Relaxed surfaces of LaNbO4 (P2/c)

Miller indices refer to the conventional cell with roughly a = 5.3 Å, b = 5.6 Å, c = 5.5 Å, beta = 95.3°. A slab's termination, or an adsorbate's site, needn't be the most stable one. Unless it was free, the lattice is the bulk crystal's, which may come from another functional.

A (010) slab (4 La, 4 Nb and 16 O atoms), relaxed in r2SCAN+rVV10:
24
Lattice="5.2894 0 0 -0.5545 5.4543 0 0 0 25.909" pbc="T T F"
O 1.271 3.053 7.806
O 3.187 5.129 7.806
La -0.139 1.364 8.672
Nb 2.229 4.091 8.954
O 3.609 2.854 9.691
O 0.849 5.328 9.691
O 3.818 0.12 10.496
O 1.194 2.607 10.496
Nb 2.506 1.364 11.23
La -0.416 4.091 11.577
O 1.348 0.547 12.415
O 3.664 2.18 12.415
O 1.071 3.274 13.494
O 3.387 4.908 13.494
La -0.139 1.364 14.332
Nb 2.229 4.091 14.679
O 3.54 2.847 15.413
O 0.917 5.334 15.413
O 3.886 0.127 16.218
O 1.126 2.601 16.218
Nb 2.506 1.364 16.955
La -0.416 4.091 17.237
O 1.548 0.325 18.103
O 3.464 2.402 18.103

A (010) slab (6 La, 6 Nb and 24 O atoms), relaxed in r2SCAN+rVV10 with the first 16 atoms held:
36
Lattice="5.2894 0 0 -0.5545 5.4543 0 0 0 31.5883" pbc="T T F"
O 1.329 0.6 12.41
O 3.683 2.127 12.41
O 1.052 3.327 13.499
O 3.406 4.854 13.499
La -0.139 1.364 14.314
Nb 2.229 4.091 14.712
O 3.55 2.818 15.453
O 0.908 5.363 15.453
O 3.827 0.091 16.136
O 1.185 2.636 16.136
Nb 2.506 1.364 16.876
La -0.416 4.091 17.274
O 1.329 0.6 18.089
O 3.683 2.127 18.089
O 1.052 3.327 19.179
O 3.406 4.854 19.179
O 1.263 3.062 7.807
O 3.195 5.119 7.807
La -0.139 1.364 8.67
Nb 2.229 4.091 8.958
O 3.604 2.841 9.695
O 0.854 5.34 9.695
O 3.816 0.104 10.488
O 1.196 2.623 10.488
Nb 2.506 1.364 11.21
La -0.416 4.091 11.585
La -0.139 1.364 20.003
Nb 2.229 4.091 20.378
O 3.539 2.831 21.1
O 0.919 5.35 21.1
O 3.881 0.114 21.893
O 1.131 2.613 21.893
Nb 2.506 1.364 22.63
La -0.416 4.091 22.918
O 1.54 0.335 23.781
O 3.472 2.392 23.781
